Relaxed structures: Pnma NiGe(001) on P63/mmc Tl(10-11)

6 cells of NiGe(001) on 5 of Tl(10-11), with [110] along [2-1-1-3]; the film is strained by +3.7% and −2.5% in the plane and −0.5% along its normal. The learned potential PET-MAD placed the film on the substrate, for up to three pairs of terminations. DFT then relaxed up to 6 Å on each side of the interface, with the rest of the substrate held and the rest of the film rigid, and the same atoms of each slab alone.

The interface (48 Ge, 48 Ni and 50 Tl atoms), relaxed in r2SCAN+rVV10:
146
Lattice="1.7494 6.3083 0 -15.7448 6.3083 0 0 0 38.4" pbc="T T F"
Tl 0.016 1.352 7.482
Tl -12.23 7.66 7.482
Tl -8.731 7.66 7.482
Tl -5.232 7.66 7.482
Tl -1.733 7.66 7.482
Tl -10.484 4.662 7.86
Tl -6.985 4.662 7.86
Tl -3.487 4.662 7.86
Tl 0.012 4.662 7.86
Tl -12.234 10.97 7.86
Tl -5.234 2.72 10.163
Tl -1.735 2.72 10.163
Tl -13.981 9.029 10.163
Tl -10.482 9.029 10.163
Tl -6.983 9.029 10.163
Tl -12.248 6.106 10.553
Tl -8.749 6.106 10.553
Tl -5.25 6.106 10.553
Tl -1.752 6.106 10.553
Tl -13.998 12.414 10.553
Tl -6.998 4.125 12.766
Tl -3.499 4.125 12.766
Tl 0 4.125 12.766
Tl -12.246 10.434 12.766
Tl -8.747 10.434 12.766
Tl -1.749 1.214 13.209
Tl -13.995 7.522 13.209
Tl -10.497 7.522 13.209
Tl -6.998 7.522 13.209
Tl -3.499 7.522 13.209
Tl -1.859 5.19 15.222
Tl -13.931 11.811 15.221
Tl -5.31 5.599 15.337
Tl -8.598 5.619 15.441
Tl -12.018 5.549 15.485
Tl -8.34 8.997 15.797
Tl 0.113 2.605 15.93
Tl -12.028 9.049 15.93
Tl -3.316 2.043 15.952
Tl -4.875 8.757 16.538
Tl -0.042 5.919 17.781
Tl -13.968 6.739 17.787
Tl -3.693 4.617 17.9
Tl -9.948 7.333 18.017
Tl -8.664 4.184 18.417
Tl -6.201 6.557 18.978
Tl -13.485 9.783 19.004
Tl -10.088 10.782 19.035
Tl -1.041 2.545 19.086
Tl -2.825 7.666 19.066
Ge -6.796 3.076 20.408
Ge -0.357 5.249 20.506
Ge -14.611 6.005 20.527
Ge -11.465 7.317 20.465
Ge -8.267 8.04 20.463
Ge -3.533 3.896 20.641
Ni -8.946 3.812 21.132
Ni -13.56 8.106 21.146
Ni -0.799 0.873 21.186
Ni -5.528 5.039 21.155
Ni -2.477 6.022 21.173
Ni -10.153 9.249 21.215
Ni -6.278 7.706 21.748
Ni -4.999 2.383 21.804
Ni -1.542 3.561 21.8
Ni -12.648 5.622 21.77
Ni -9.676 6.626 21.835
Ni -14.291 10.82 21.812
Ge -7.569 5.577 22.205
Ge -2.834 1.41 22.276
Ge -12.173 9.794 22.289
Ge -4.322 6.605 22.434
Ge 0.403 2.423 22.468
Ge -10.689 4.522 22.453
Ge -6.8 9.299 23.348
Ge -5.358 4.062 23.367
Ge -2.127 5.135 23.396
Ge 1.088 6.188 23.382
Ge -13.201 7.211 23.37
Ge -10.001 8.278 23.409
Ni -3.295 2.971 23.983
Ni -0.087 4.077 24.025
Ni -11.171 6.162 24.031
Ni -7.957 7.146 23.97
Ni -4.77 8.256 24.016
Ni -12.624 11.374 23.984
Ni -7.245 4.55 24.645
Ni -4.036 5.615 24.673
Ni -0.805 6.685 24.666
Ni -15.087 7.733 24.692
Ni -11.906 8.77 24.672
Ni -8.666 9.839 24.69
Ge -1.407 2.497 25.291
Ge -9.261 5.653 25.297
Ge -6.087 6.684 25.287
Ge -2.857 7.753 25.291
Ge -13.93 9.863 25.304
Ge -10.738 10.896 25.291
Ge -6.778 2.92 26.256
Ge -3.571 3.972 26.256
Ge -0.364 5.023 26.256
Ge -14.651 6.075 26.256
Ge -11.444 7.126 26.256
Ge -8.236 8.177 26.256
Ni -0.943 0.845 26.882
Ni -8.815 3.999 26.882
Ni -5.608 5.051 26.882
Ni -2.401 6.102 26.882
Ni -13.481 8.205 26.882
Ni -10.273 9.256 26.882
Ni -4.892 2.446 27.562
Ni -1.685 3.498 27.562
Ni -12.764 5.6 27.562
Ni -9.557 6.652 27.562
Ni -6.35 7.703 27.562
Ni -14.222 10.857 27.562
Ge -2.845 1.377 28.125
Ge 0.362 2.429 28.125
Ge -10.718 4.532 28.125
Ge -7.51 5.583 28.125
Ge -4.303 6.634 28.125
Ge -12.175 9.789 28.125
Ge -5.348 4.065 29.201
Ge -2.141 5.116 29.201
Ge 1.066 6.168 29.201
Ge -13.221 7.219 29.201
Ge -10.014 8.271 29.201
Ge -6.806 9.322 29.201
Ni -3.307 3.013 29.708
Ni -0.1 4.064 29.708
Ni -11.18 6.167 29.708
Ni -7.972 7.218 29.708
Ni -4.765 8.27 29.708
Ni -12.637 11.424 29.708
Ni -7.27 4.67 30.328
Ni -4.063 5.721 30.328
Ni -0.855 6.773 30.328
Ni -15.142 7.824 30.328
Ni -11.935 8.875 30.328
Ni -8.728 9.927 30.328
Ge -1.416 2.467 30.874
Ge -9.288 5.621 30.874
Ge -6.081 6.672 30.874
Ge -2.874 7.724 30.874
Ge -13.953 9.826 30.874
Ge -10.746 10.878 30.874

The strained slab of Pnma NiGe(001) alone (48 Ge and 48 Ni atoms), relaxed in r2SCAN+rVV10:
96
Lattice="1.7494 6.3083 0 -15.7448 6.3083 0 0 0 24" pbc="T T F"
Ge -6.806 3.279 6.809
Ge -0.39 5.394 6.801
Ge -11.47 7.491 6.803
Ge -3.456 3.717 6.929
Ge -8.128 7.927 6.919
Ge -12.791 12.129 6.927
Ni -0.681 0.799 7.519
Ni -8.959 3.788 7.475
Ni -5.346 4.997 7.521
Ni -2.545 5.889 7.475
Ni -13.625 7.99 7.473
Ni -10.014 9.209 7.519
Ni -1.419 3.616 8.028
Ni -12.504 5.714 8.03
Ni -6.1 7.814 8.037
Ni -5.053 2.363 8.073
Ni -9.723 6.568 8.072
Ni -14.389 10.775 8.071
Ge -2.823 1.404 8.404
Ge -7.489 5.614 8.398
Ge -12.156 9.818 8.4
Ge 0.403 2.41 8.745
Ge -10.678 4.512 8.745
Ge -4.266 6.617 8.741
Ge -5.312 4.036 9.672
Ge -2.085 5.105 9.669
Ge 1.103 6.14 9.67
Ge -13.164 7.21 9.666
Ge -9.976 8.242 9.669
Ge -6.752 9.314 9.67
Ni -3.244 2.944 10.197
Ni -7.911 7.148 10.197
Ni -12.576 11.356 10.198
Ni -0.059 4.067 10.317
Ni -11.14 6.168 10.317
Ni -4.726 8.27 10.316
Ni -7.192 4.575 10.948
Ni -3.99 5.619 10.949
Ni -0.778 6.677 10.945
Ni -15.067 7.722 10.95
Ni -11.857 8.78 10.946
Ni -8.655 9.826 10.952
Ge -1.385 2.489 11.556
Ge -9.218 5.658 11.56
Ge -6.052 6.694 11.556
Ge -2.804 7.761 11.56
Ge -13.882 9.864 11.561
Ge -10.717 10.899 11.554
Ge -6.743 2.922 12.524
Ge -3.536 3.974 12.524
Ge -0.329 5.025 12.524
Ge -14.616 6.076 12.524
Ge -11.408 7.128 12.524
Ge -8.201 8.179 12.524
Ni -0.908 0.847 13.15
Ni -8.78 4.001 13.15
Ni -5.573 5.052 13.15
Ni -2.366 6.104 13.15
Ni -13.445 8.207 13.15
Ni -10.238 9.258 13.15
Ni -4.857 2.448 13.829
Ni -1.649 3.499 13.829
Ni -12.729 5.602 13.829
Ni -9.522 6.653 13.829
Ni -6.314 7.705 13.829
Ni -14.187 10.859 13.829
Ge -2.81 1.379 14.393
Ge 0.397 2.431 14.393
Ge -10.682 4.533 14.393
Ge -7.475 5.585 14.393
Ge -4.268 6.636 14.393
Ge -12.14 9.79 14.393
Ge -5.313 4.067 15.468
Ge -2.106 5.118 15.468
Ge 1.102 6.17 15.468
Ge -13.185 7.221 15.468
Ge -9.978 8.272 15.468
Ge -6.771 9.324 15.468
Ni -3.272 3.014 15.976
Ni -0.065 4.066 15.976
Ni -11.144 6.169 15.976
Ni -7.937 7.22 15.976
Ni -4.73 8.271 15.976
Ni -12.602 11.425 15.976
Ni -7.235 4.672 16.596
Ni -4.027 5.723 16.596
Ni -0.82 6.774 16.596
Ni -15.107 7.826 16.596
Ni -11.9 8.877 16.596
Ni -8.692 9.928 16.596
Ge -1.38 2.469 17.142
Ge -9.253 5.623 17.142
Ge -6.046 6.674 17.142
Ge -2.838 7.725 17.142
Ge -13.918 9.828 17.142
Ge -10.711 10.88 17.142
